Relaxed structures: amorphous SiO2/HfO2 with an oxide layer of 75% Te and 25% Mo

Each slab has the added oxide between SiO2 below and HfO2 above. Learned potentials melted, quenched and relaxed it. DFT then relaxed only its middle, for up to 12 steps.

A slab (Hf24Mo2O114Si24Te6), relaxed in r2SCAN:
170
Lattice="10.5 0 0 0 10.5 0 0 0 30" pbc="T T F"
O 0.204 5.249 5.102
O 2.096 7.242 5.235
O 9.776 2.42 5.356
O 7.37 8.236 5.44
O 7.091 1.838 5.502
O 10 7.893 5.457
O 4.869 7.239 5.571
O 8.949 10.359 5.566
Si 0.604 6.722 5.722
Si 10.411 3.842 5.939
Si 8.625 1.405 5.988
Si 8.78 8.806 6.038
O 4.255 3.054 6.107
Si 3.409 7.758 6.08
O 3.461 9.398 6.104
Si 6.324 7.329 6.293
Si 5.748 2.313 6.389
O 1.421 3.504 6.521
O 7.015 5.874 6.482
O 5.224 0.851 6.911
O 9.135 4.276 6.851
Si 2.862 2.906 7.028
Si 3.783 0.12 7.135
O 2.651 1.291 7.098
O 6.499 3.457 7.261
Si 7.624 4.631 7.306
O 0.657 6.54 7.34
O 8.755 1.414 7.631
O 3.221 7.095 7.558
O 8.639 8.682 7.687
O 6.136 8.044 7.756
Si 1.826 6.92 8.381
O 3.176 3.6 8.487
Si 7.291 8.768 8.646
O 3.758 9.966 8.596
O 7.843 4.937 8.869
O 7.026 10.352 8.894
Si 8.017 1.118 9.043
O 1.623 8.397 9.085
O 1.882 5.71 9.453
O 7.182 2.421 9.572
Si 2.532 9.649 9.645
Si 2.642 4.318 9.81
O 1.729 0.539 9.921
Si 7.792 3.848 10.105
O 7.456 8.031 10.055
O 9.153 0.834 10.158
O 1.704 3.209 10.509
O 9.189 3.376 10.836
O 3.87 4.695 10.796
Si 1.793 1.685 11.095
O 3.089 9.223 11.092
O 6.885 4.482 11.268
Si 9.395 1.841 11.418
Si 6.991 8.184 11.595
O 5.385 8.234 11.699
O 3.132 1.437 11.951
O 0.402 1.616 11.956
O 3.157 6.853 12.136
Si 3.851 8.309 12.147
O 7.616 9.511 12.233
Si 3.788 5.363 12.284
O 7.484 6.846 12.361
O 8.31 1.531 12.576
Si 6.813 5.385 12.602
O 5.771 0.72 12.906
O 5.245 5.541 12.921
Si 7.376 0.331 13.176
Te 4.557 2.166 13.202
O 2.905 4.423 13.242
Te 0.909 5.028 13.606
O 3.76 8.921 13.681
O 7.448 4.698 13.888
O 9.723 5.822 14.251
O 3.48 1.192 14.494
O 1.238 9.926 14.471
O 1.741 6.471 14.552
O 7.71 10.469 14.681
O 5.527 2.631 14.923
O 0.977 3.74 14.945
Mo 2.863 10.018 14.889
Si 8.456 5.218 15.073
Te 7.869 8.336 15.402
O 9.692 8.457 15.646
O 8.823 3.935 15.945
O 7.789 6.377 15.998
O 0.88 1.498 16.407
Te 1.313 6.967 16.391
Te 9.83 0.449 16.527
Te 5.075 3.458 16.558
O 3.025 9.515 16.56
Hf 0.108 3.544 16.756
O 0.204 5.601 16.936
O 3.537 2.476 16.96
O 2.808 5.977 17.036
O 7.498 9.088 17.092
O 9.184 2.025 17.461
O 6.206 2.406 17.623
O 9.891 10.157 18.296
O 1.281 3.536 18.567
O 4.276 0.455 18.759
O 9.242 4.318 18.833
O 4.169 7.64 18.818
O 1.611 7.674 18.818
O 1.754 0.536 18.948
Hf 3.005 2.201 18.922
Hf 7.834 2.543 18.87
O 3.939 4.161 18.92
O 6.847 4.489 18.946
O 9.348 7.24 18.865
O 6.973 7.262 19
Hf 8.12 9.147 19.008
O 7.288 0.533 19.105
Hf 2.995 5.98 19.058
Hf 3.024 9.367 19.123
Mo 8.215 5.831 19.48
O 9.583 2.135 20.192
Hf 0.269 0.473 20.291
Hf 5.598 0.559 20.309
Hf 0.279 3.84 20.306
Hf 5.373 4.073 20.4
Hf 0.299 7.584 20.351
Hf 5.476 7.6 20.397
O 4.362 2.266 20.496
O 9.599 9.259 20.539
O 1.538 5.703 20.596
O 6.845 2.452 20.746
O 4.378 5.881 20.666
O 4.36 9.346 20.665
O 1.608 2.326 20.82
O 9.453 5.771 20.83
O 1.655 9.243 20.798
O 6.873 9.2 20.759
O 6.934 5.809 20.911
O 0.485 0.536 22.473
O 5.734 0.535 22.474
O 0.484 4.035 22.471
O 5.734 4.035 22.476
O 0.483 7.541 22.472
O 5.734 7.534 22.472
O 3.013 0.539 22.668
O 8.263 0.533 22.673
O 3.013 4.038 22.669
O 8.261 4.032 22.669
O 3.012 7.54 22.665
O 8.262 7.536 22.671
Hf 1.899 2.288 22.956
Hf 7.147 2.282 22.959
Hf 1.898 5.79 22.953
Hf 7.148 5.784 22.958
Hf 1.895 9.29 22.954
Hf 7.147 9.285 22.959
Hf 4.482 0.536 24.059
Hf 9.735 0.534 24.061
Hf 4.484 4.037 24.061
Hf 9.735 4.034 24.056
Hf 4.482 7.538 24.056
Hf 9.734 7.537 24.059
O 0.53 2.288 24.429
O 5.779 2.285 24.433
O 0.531 5.789 24.426
O 5.78 5.789 24.432
O 0.526 9.29 24.428
O 5.773 9.285 24.427
O 3.337 2.289 24.485
O 8.588 2.285 24.486
O 3.338 5.79 24.48
O 8.59 5.784 24.481
O 3.331 9.289 24.484
O 8.583 9.285 24.492

A slab (Hf24Mo2O114Si24Te6), relaxed in r2SCAN:
170
Lattice="10.5 0 0 0 10.5 0 0 0 30" pbc="T T F"
O 7.592 0.254 5.141
O 5.003 0.852 5.131
O 8.409 8.034 5.146
O 2.281 0.068 5.417
O 10.147 10.115 5.367
O 7.334 5.437 5.518
O 4.732 4.597 5.581
O 6.743 2.852 5.686
Si 8.635 9.6 5.668
Si 6.46 1.243 5.801
Si 3.574 0.929 5.929
O 3.147 2.494 5.884
O 2.041 4.934 5.854
O 9.927 5.965 5.951
Si 8.407 6.592 5.976
Si 6.264 4.363 6.136
Si 3.355 4.049 6.269
Si 0.918 10.482 6.315
Si 0.693 5.272 6.722
O 0.814 1.424 7.038
O 8.428 9.501 7.277
O 3.861 0.274 7.405
O 6.341 0.931 7.394
O 0.218 3.897 7.387
O 7.872 6.981 7.469
O 0.94 9.397 7.519
O 5.873 8.886 7.584
O 6.105 4.55 7.768
O 3.555 4.084 7.895
O 1.153 6.205 7.95
Si 7.405 8.448 7.973
Si 5.293 10.36 8.046
Si 0.314 2.493 8.128
O 9.287 2.164 8.521
Si 4.897 4.13 8.808
O 10.071 7.925 9.053
Si 0.383 9.316 9.059
Si 0.149 6.451 9.301
O 9.433 5.356 9.435
O 1.257 2.469 9.466
O 7.53 8.742 9.519
O 5.045 10.236 9.628
O 9.832 10.429 9.579
O 5.287 2.81 9.67
O 4.966 5.411 9.75
Si 9.05 1.307 9.87
O 7.475 1.304 10.211
O 1.577 9.285 10.165
O 4.036 7.743 10.321
O 7.474 3.926 10.618
Si 6.568 2.579 10.666
Si 8.403 5.228 10.712
O 7.512 6.569 10.837
Si 4.695 9.168 10.794
Si 4.246 6.249 10.876
O 0.629 6.582 10.881
Si 7.421 8.172 10.999
O 9.811 2.059 11.111
Si 0.927 2.195 11.052
O 2.914 5.425 11.226
O 6.025 8.729 11.583
Si 2.016 9.846 11.647
O 1.57 0.887 11.681
O 8.611 8.882 11.848
O 3.637 9.872 11.756
O 1.528 3.366 11.973
O 9.298 5.199 12.079
O 5.988 2.266 12.151
O 5.175 6.184 12.231
Si 10.497 6.251 12.363
Si 2.315 4.639 12.492
O 1.484 9.063 12.932
O 1.236 5.602 13.223
O 10.124 7.356 13.49
O 3.524 4.395 13.577
O 6.972 10.341 13.623
O 7.331 7.463 13.766
Te 8.426 8.981 13.76
Te 6.641 1.719 13.915
O 8.249 2.482 13.959
Te 4.676 5.92 14.026
O 3.418 7.238 14.07
Hf 1.478 7.927 14.584
Te 8.208 6.244 15.535
O 2.321 9.307 15.817
O 0.021 8.469 15.932
O 1.712 6.279 16.025
Te 3.76 2.382 16.105
O 7.871 8.063 16.12
O 6.593 5.584 16.154
O 5.226 3.489 16.413
O 2.429 3.647 16.394
O 0.587 0.805 16.68
Mo 0.965 9.702 17.023
O 9.078 6.154 17.268
Mo 1.991 5.282 17.435
O 3.815 1.365 17.657
O 0.49 4.312 17.787
O 3.798 5.4 17.83
Hf 5.84 4.844 18.003
Hf 8.321 8.005 18.062
O 9.801 9.394 18.34
O 7.642 4.125 18.596
O 6.721 6.878 18.631
O 1.904 9.622 18.572
O 1.531 6.508 18.773
Hf 9.478 4.808 19.003
O 5.521 3.173 19.165
O 7.39 9.661 19.165
O 2.38 3.077 19.443
Hf 4.06 1.855 19.617
O 9.147 6.742 19.713
O 9.431 2.912 19.848
O 4.173 10.235 19.928
Te 4.068 6.869 20.022
O 5.437 5.503 20.192
Hf 9.315 9.975 20.286
O 0.394 0.763 20.386
Hf 7.312 2.888 20.392
Hf 2.07 9.989 20.55
Hf 0.91 2.769 20.655
O 0.319 4.821 20.686
Hf 7.181 6.628 20.655
Hf 6.11 9.979 20.718
O 5.751 1.469 20.815
Hf 0.973 6.715 20.758
O 0.326 8.67 20.785
O 2.904 5.618 20.918
O 5.456 7.968 20.939
O 8.164 1.034 21.109
O 2.763 8.134 21.145
O 2.711 1.366 21.212
O 7.905 4.761 21.151
O 8.017 8.496 21.24
O 1.572 3.064 22.783
O 6.82 3.067 22.794
O 1.569 6.568 22.788
O 6.816 6.57 22.8
O 1.567 10.059 22.783
O 6.815 10.063 22.796
O 4.1 3.063 22.984
O 9.347 3.065 22.988
O 4.099 6.564 22.981
O 9.345 6.565 22.988
O 4.096 10.061 22.989
O 9.343 10.061 22.992
Hf 2.987 1.312 23.267
Hf 8.235 1.313 23.278
Hf 2.985 4.813 23.266
Hf 8.233 4.814 23.281
Hf 2.982 8.312 23.269
Hf 8.229 8.313 23.283
Hf 0.325 3.061 24.372
Hf 5.57 3.062 24.378
Hf 0.32 6.562 24.374
Hf 5.564 6.562 24.381
Hf 0.323 10.059 24.373
Hf 5.569 10.061 24.381
O 1.618 1.31 24.737
O 6.865 1.315 24.749
O 1.618 4.809 24.74
O 1.618 8.315 24.747
O 4.423 1.314 24.8
O 9.678 1.313 24.801
O 4.422 4.815 24.798
O 6.865 4.81 24.755
O 9.677 4.815 24.802
O 4.421 8.309 24.8
O 6.865 8.317 24.761
O 9.676 8.31 24.805

A slab (Hf24Mo2O114Si24Te6), relaxed in r2SCAN:
170
Lattice="10.5 0 0 0 10.5 0 0 0 30" pbc="T T F"
O 1.678 7.81 5.027
O 2.26 10.498 5.26
O 1.025 2.388 5.47
O 1.518 5.007 5.525
O 9.948 6.637 5.492
O 4.038 8.484 5.679
O 7.526 5.428 5.798
Si 1.042 6.544 5.809
Si 2.509 8.99 5.785
Si 2.102 1.363 6.135
O 3.497 2.172 6.125
O 5.747 3.474 6.2
Si 0.705 3.779 6.245
O 9.637 4.157 6.218
O 5.216 6.1 6.16
O 5.687 0.768 6.285
Si 9.001 5.64 6.347
Si 6.244 4.941 6.646
Si 4.978 2.168 6.74
Si 4.938 7.596 6.688
O 6.199 8.6 6.96
O 2.074 9.091 7.338
O 1.365 6.654 7.408
Si 6.011 10.142 7.426
O 1.629 1.094 7.684
O 0.963 3.523 7.847
O 8.922 6.267 7.839
O 7.383 0.137 8.094
O 9.574 1.588 8.143
O 4.189 7.248 8.056
O 6.573 4.87 8.253
Si 1.471 7.997 8.333
O 4.911 2.234 8.383
Si 0.591 2.062 8.487
O 4.709 10.22 8.452
O 10.448 8.305 8.76
Si 8.236 1.189 8.962
Si 9.55 7.002 9.124
O 7.396 2.546 9.259
Si 4.66 1.02 9.452
Si 7.044 4.084 9.607
Si 3.82 7.15 9.593
O 2.362 7.852 9.678
O 10.494 5.911 9.926
O 0.676 2.055 10.096
O 3.695 5.62 10.12
O 8.425 7.551 10.143
O 8.595 0.415 10.312
O 3.437 1.566 10.371
O 8.36 4.62 10.364
O 4.998 7.876 10.425
O 5.744 0.562 10.577
O 5.886 4.292 10.725
Si 9.703 5.124 11.111
Si 4.551 4.978 11.337
Si 0.439 2.296 11.689
O 10.446 3.865 11.823
Si 8.541 7.661 11.781
Si 8.701 0.19 11.896
Si 3.416 2.154 11.906
O 3.77 3.749 12.043
Si 5.472 7.726 11.971
O 9.146 9.136 12.139
Si 5.673 0.233 12.175
O 9.365 6.3 12.208
O 9.841 1.277 12.341
O 7.021 7.511 12.268
O 1.88 2.03 12.399
O 4.808 6.247 12.388
O 7.237 0.425 12.623
O 5.138 9.224 12.563
O 4.554 1.305 12.742
O 8.755 7.733 14.502
O 7.791 3.241 14.768
O 0.259 2.893 15.001
Te 9.483 4.208 15.028
Te 6.042 4.116 15.095
O 0.999 7.709 15.224
Te 2.883 6.194 15.64
Mo 9.85 7.958 15.789
O 5.034 7.525 15.937
O 1.411 5.131 16.03
O 5.527 2.648 16.129
O 4.138 4.712 16.063
O 3.503 9.869 16.211
O 6.905 5.234 16.379
O 9.79 9.706 16.417
Te 0.889 0.323 16.904
O 9.454 4.169 16.89
O 6.234 9.737 16.899
O 2.306 2.117 16.974
Mo 4.647 8.877 16.988
O 9.417 6.831 17.073
O 10.115 1.64 17.286
O 2.963 7.162 17.302
Hf 0.864 3.591 17.364
Te 7.047 1.004 17.586
Hf 3.998 3.048 17.573
O 2.733 4.508 18.2
Te 6.368 5.923 18.18
O 5.271 1.271 18.34
O 5.468 4.208 18.639
O 0.752 10.405 18.784
O 7.822 2.332 18.906
O 0.474 5.169 18.896
O 7.676 7.623 18.889
O 0.702 7.711 18.909
O 4.394 9.045 18.876
O 7.982 10.394 18.871
O 7.861 5.091 18.994
Hf 2.259 6.356 19.092
O 0.749 2.619 19.25
Hf 9.434 6.623 19.235
Hf 9.614 1.355 19.448
O 3.531 2.643 19.643
O 4.237 6.349 19.761
Hf 4.512 1.034 20.286
Hf 0.825 9.078 20.447
Hf 7.478 3.633 20.544
Hf 4.365 4.332 20.488
Hf 7.637 8.962 20.476
Hf 0.511 4.012 20.621
O 9.496 8.057 20.686
Hf 4.359 8.251 20.741
O 2.355 7.745 20.753
O 5.774 2.581 20.857
O 9.344 2.756 20.883
O 2.386 4.975 20.945
O 2.821 10.458 20.939
O 9.716 0.032 20.96
O 9.53 5.348 20.988
O 6.202 7.763 21.044
O 5.991 10.339 20.958
O 6.143 5.104 21.089
O 0.801 9.244 22.644
O 4.301 9.238 22.645
O 7.798 9.241 22.646
O 0.801 3.99 22.66
O 4.299 3.988 22.657
O 7.801 3.988 22.658
O 0.8 1.269 22.841
O 4.3 1.265 22.84
O 7.8 1.265 22.844
O 0.801 6.515 22.84
O 7.801 6.513 22.849
O 4.301 6.512 22.851
Hf 6.049 0.149 23.126
Hf 2.549 0.15 23.127
Hf 9.55 0.152 23.127
Hf 2.55 5.398 23.14
Hf 6.05 5.398 23.142
Hf 9.551 5.398 23.142
Hf 0.801 2.731 24.24
Hf 4.3 2.731 24.236
Hf 7.8 2.731 24.238
Hf 0.801 7.986 24.227
Hf 4.301 7.987 24.233
Hf 7.801 7.987 24.232
O 2.551 4.024 24.612
O 6.049 4.024 24.611
O 9.549 4.024 24.614
O 2.549 9.277 24.598
O 6.048 9.278 24.599
O 9.547 9.277 24.595
O 2.55 1.581 24.658
O 6.048 1.582 24.656
O 9.55 1.582 24.66
O 2.546 6.837 24.662
O 6.051 6.837 24.665
O 9.554 6.838 24.662

A slab (Hf24Mo2O114Si24Te6), relaxed in r2SCAN:
170
Lattice="10.5 0 0 0 10.5 0 0 0 30" pbc="T T F"
O 0.426 2.668 5.087
O 3.056 2.138 5.21
O 5.72 2.302 5.152
O 8.345 2.953 5.24
O 6.562 4.777 5.718
Si 6.883 3.196 5.848
Si 9.728 3.36 5.948
Si 4.426 1.811 6
Si 1.737 2.535 6.043
O 4.343 6.039 6.042
O 10.031 4.957 6.073
O 3.531 8.483 6.121
O 1.696 6.511 6.221
O 4.562 0.267 6.377
Si 3.181 6.99 6.622
O 1.871 3.975 6.812
Si 5.746 5.693 6.767
Si 0.891 5.282 6.913
O 1.403 1.349 7.119
Si 4.098 9.515 7.244
O 6.633 6.939 7.255
O 4.299 2.592 7.424
O 6.863 2.815 7.442
O 9.836 2.84 7.502
O 9.449 0.381 7.977
Si 0.095 1.511 8.075
O 5.412 4.876 8.128
O 5.341 8.984 8.133
Si 5.512 3.273 8.242
O 3.284 7.019 8.257
O 7.892 8.933 8.305
O 2.936 9.624 8.395
O 0.522 5.616 8.451
Si 6.588 8.017 8.459
Si 8.466 10.226 9.085
Si 2.801 8.258 9.223
O 7.27 0.722 9.535
O 0.639 1.658 9.593
O 1.267 7.914 9.556
O 5.43 2.571 9.678
Si 0.949 6.326 9.828
O 6.384 7.273 9.904
O 2.315 5.639 10.416
Si 6.177 1.391 10.5
O 3.737 8.516 10.508
O 9.199 9.823 10.46
O 2.508 0.245 10.956
O 5.159 0.258 11.04
Si 1.354 1.375 11.025
O 6.331 4.78 11.007
O 10.351 6.388 11.02
Si 6.02 6.37 11.197
Si 3.812 9.897 11.364
O 2.041 2.714 11.583
O 6.856 2.239 11.741
O 4.492 6.387 11.779
Si 2.909 6.033 11.891
O 0.207 0.809 12.027
Si 9.668 10.074 11.989
Si 6.096 3.638 12.156
O 4.565 3.171 12.337
Si 0.314 7.171 12.397
O 1.948 7.227 12.411
O 6.949 6.866 12.465
O 10.317 8.698 12.482
Si 2.999 3.25 12.792
O 2.7 4.831 12.933
O 3.807 9.434 12.9
O 8.431 10.401 12.991
O 6.691 4.272 13.553
O 10.212 6.341 13.633
O 2.708 2.439 14.118
O 6.185 9.398 14.06
Te 6.532 6.111 14.21
Te 7.263 0.586 14.302
Si 4.577 9.456 14.318
O 8.648 2.085 14.774
O 4.227 0.421 14.981
O 8.12 6.215 15.067
O 1.103 8.016 15.136
O 4.353 4.586 15.443
Mo 10.302 6.991 15.438
O 4.233 8.305 15.373
Te 2.651 1.223 15.731
O 7.97 10.244 15.865
Te 8.442 2.996 16.404
O 6.49 2.633 16.477
O 0.391 5.711 16.47
O 9.331 8.127 16.508
O 3.697 2.412 16.707
Mo 5.035 3.857 16.817
Te 7.449 8.698 16.963
O 6.16 5.23 17.129
O 2.793 10.373 17.244
Hf 3.904 8.626 17.335
O 9.208 1.674 17.393
O 2.265 7.554 17.475
O 5.809 9.73 17.555
Te 1.861 6.041 18.517
O 4.466 4.138 18.649
O 8.155 9.298 18.635
O 4.622 7.093 18.663
O 0.209 6.905 18.928
O 0.769 1.652 18.97
O 0.336 4.38 19.036
O 7.63 6.782 18.985
O 4.047 1.518 19.106
O 7.65 4.181 19.101
O 0.557 9.662 19.102
Hf 9.474 0.558 19.162
O 7.458 1.262 19.224
Hf 5.958 5.603 19.283
O 3.952 9.486 19.274
Hf 2.289 0.357 19.421
Hf 5.666 0.391 19.405
Hf 9.235 5.52 19.549
O 2.331 7.035 20.224
Hf 0.69 3.027 20.535
Hf 0.501 8.293 20.544
Hf 7.537 2.809 20.613
Hf 4.025 2.999 20.562
Hf 4.139 8.014 20.593
Hf 7.657 8.186 20.555
O 9.404 1.855 20.691
O 2.347 1.756 20.91
O 5.737 1.82 20.925
O 5.893 6.988 20.86
O 9.296 7.035 20.942
O 5.946 9.529 20.899
O 9.252 9.602 20.948
O 2.386 4.273 20.974
O 5.765 4.347 20.957
O 9.298 4.303 21.111
O 2.239 9.482 21.057
O 0.568 3.16 22.686
O 4.07 3.16 22.683
O 7.578 3.158 22.686
O 0.568 8.411 22.675
O 4.069 8.412 22.676
O 7.573 8.407 22.678
O 0.568 0.438 22.87
O 4.072 0.438 22.872
O 7.571 0.435 22.867
O 0.566 5.685 22.878
O 4.067 5.684 22.879
O 7.57 5.684 22.878
Hf 2.316 4.571 23.169
Hf 5.819 4.572 23.17
Hf 9.318 4.567 23.173
Hf 2.318 9.824 23.156
Hf 5.82 9.821 23.16
Hf 9.319 9.818 23.156
Hf 0.568 1.903 24.265
Hf 4.071 1.907 24.265
Hf 7.572 1.9 24.265
Hf 0.567 7.159 24.262
Hf 4.066 7.16 24.262
Hf 7.569 7.157 24.265
O 2.32 3.197 24.64
O 5.818 3.198 24.64
O 9.319 3.195 24.648
O 9.319 8.45 24.634
O 2.315 8.451 24.628
O 5.815 8.452 24.634
O 2.319 0.756 24.684
O 5.823 0.756 24.688
O 9.317 0.751 24.686
O 2.316 6.01 24.692
O 5.818 6.012 24.692
O 9.316 6.008 24.695

A slab (Hf24Mo2O114Si24Te6), relaxed in r2SCAN:
170
Lattice="10.5 0 0 0 10.5 0 0 0 30" pbc="T T F"
O 8.34 2.939 5.024
O 9.342 5.638 5.264
O 2.795 9.296 5.455
O 4.373 0.968 5.612
O 0.444 3.66 5.623
O 0.24 7.899 5.588
Si 9.357 4.074 5.71
O 2.63 5.498 5.729
O 7.881 7.636 5.985
O 5.598 9.187 6.035
Si 9.432 7.019 6.131
O 2.979 3.093 6.229
O 5.832 3.13 6.153
Si 4.148 9.952 6.16
O 5.072 6.774 6.322
Si 1.552 8.604 6.327
Si 7.42 2.819 6.433
Si 1.805 4.212 6.354
Si 4.413 2.364 6.461
Si 6.339 7.835 6.599
Si 3.541 6.37 6.777
O 8.438 3.956 7.109
O 2.469 7.542 7.192
O 0.802 9.751 7.191
O 7.462 1.465 7.366
O 9.897 6.681 7.672
O 1.189 4.68 7.811
O 3.784 10.035 7.753
O 4.423 2.023 8.049
O 3.766 5.393 8.052
O 6.7 7.83 8.177
Si 0.62 0.262 8.43
O 9.77 1.144 8.417
O 1.883 1.278 8.431
Si 3.447 0.871 8.614
Si 0.252 5.694 8.672
Si 8.202 1.289 8.82
Si 4.367 5.278 9.518
O 5.934 5.694 9.506
O 7.743 2.628 9.626
O 9.693 4.832 9.551
Si 6.617 7.176 9.677
O 1.05 6.542 9.812
O 0.696 9.855 9.753
O 7.906 0.073 9.865
O 3.797 0.551 10.138
O 4.071 3.811 10.142
O 8.079 6.806 10.288
O 3.668 6.355 10.475
Si 8.899 5.499 10.794
O 5.885 8.116 10.764
Si 7.476 2.916 11.202
Si 0.881 6.716 11.43
Si 0.684 9.801 11.351
Si 8.191 0.13 11.497
O 8.048 4.378 11.561
Si 3.499 0.558 11.721
O 5.953 2.907 11.675
Si 4.433 3.399 11.681
O 0.872 8.276 11.808
O 9.972 6.063 11.874
O 9.722 10.216 11.879
O 1.942 0.116 11.976
O 8.151 1.681 11.991
Si 3.628 6.229 12.09
O 3.591 2.117 12.216
Si 5.569 8.702 12.302
O 7.155 9.677 12.253
O 2.029 6.102 12.389
O 4.577 10.052 12.396
O 4.263 4.777 12.546
O 4.276 7.567 12.656
O 6.261 8.088 13.755
Te 8.11 8.145 14.097
Te 1.965 8.582 14.56
O 0.44 7.373 15.16
O 8.263 9.622 15.299
O 1.356 10.12 15.303
O 7.887 6.922 15.473
O 2.476 2.389 16.04
O 2.851 7.84 16.04
O 10.318 3.216 16.236
O 1.845 5.194 16.398
Mo 1.314 3.465 16.926
Te 1.065 6.878 16.933
Mo 8.329 10.084 17.14
O 6.954 0.584 17.154
Te 2.803 0.704 17.248
Te 6.128 3.396 17.152
O 9.582 0.787 17.338
O 7.435 4.73 17.357
O 9.918 5.791 17.412
Hf 8.011 6.658 17.449
O 4.726 4.543 17.525
O 4.415 1.63 17.64
O 9.382 8.405 17.662
O 6.912 8.512 17.764
O 1.387 1.716 18.086
O 1.099 3.963 18.756
O 6.287 2.886 19.018
O 6.099 6.527 19.026
Te 5.368 8.439 18.951
O 3.205 0.062 19.196
O 3.362 6.559 19.331
O 8.56 10.235 19.336
Hf 10.06 1.3 19.409
O 9.075 3.172 19.443
O 0.63 10.043 19.408
Hf 4.589 5.062 19.539
O 8.623 6.647 19.495
O 0.656 6.822 19.515
O 5.855 10.299 19.455
O 3.618 3.25 19.622
Hf 10.062 5.045 19.619
Hf 4.705 1.49 19.738
Hf 9.952 8.457 19.806
O 6.207 8.327 20.734
O 0.956 1.645 20.833
Hf 7.53 3.147 20.84
O 6.186 4.808 20.904
Hf 7.255 6.532 20.949
Hf 2.161 6.816 20.934
Hf 2.097 10.157 20.913
Hf 7.298 10.275 20.945
Hf 2.13 3.294 20.954
O 0.906 4.902 21.122
O 6.228 1.568 21.167
O 8.755 1.377 21.285
O 8.704 4.94 21.347
O 0.879 8.495 21.301
O 3.393 8.536 21.333
O 3.46 1.389 21.411
O 3.467 5.048 21.409
O 8.631 8.513 21.376
O 2.307 3.221 23.034
O 7.558 3.22 23.024
O 2.308 6.72 23.035
O 7.559 6.72 23.024
O 2.307 10.222 23.035
O 7.557 10.222 23.025
O 4.832 3.216 23.229
O 10.085 3.217 23.224
O 4.833 6.715 23.227
O 10.086 6.718 23.222
O 4.832 10.216 23.229
O 10.084 10.216 23.226
Hf 3.719 1.467 23.521
Hf 8.972 1.467 23.509
Hf 3.719 4.966 23.521
Hf 8.972 4.967 23.509
Hf 3.721 8.466 23.52
Hf 8.972 8.466 23.509
Hf 1.054 3.216 24.617
Hf 6.309 3.215 24.611
Hf 1.054 6.716 24.616
Hf 6.308 6.715 24.61
Hf 1.055 10.215 24.617
Hf 6.309 10.215 24.611
O 2.349 1.469 24.994
O 5.162 1.465 25.042
O 7.602 1.469 24.981
O 10.408 1.466 25.037
O 2.349 4.966 24.992
O 5.161 4.966 25.042
O 7.601 4.968 24.979
O 10.407 4.967 25.038
O 2.349 8.469 24.991
O 5.161 8.465 25.042
O 7.601 8.468 24.979
O 10.407 8.465 25.039
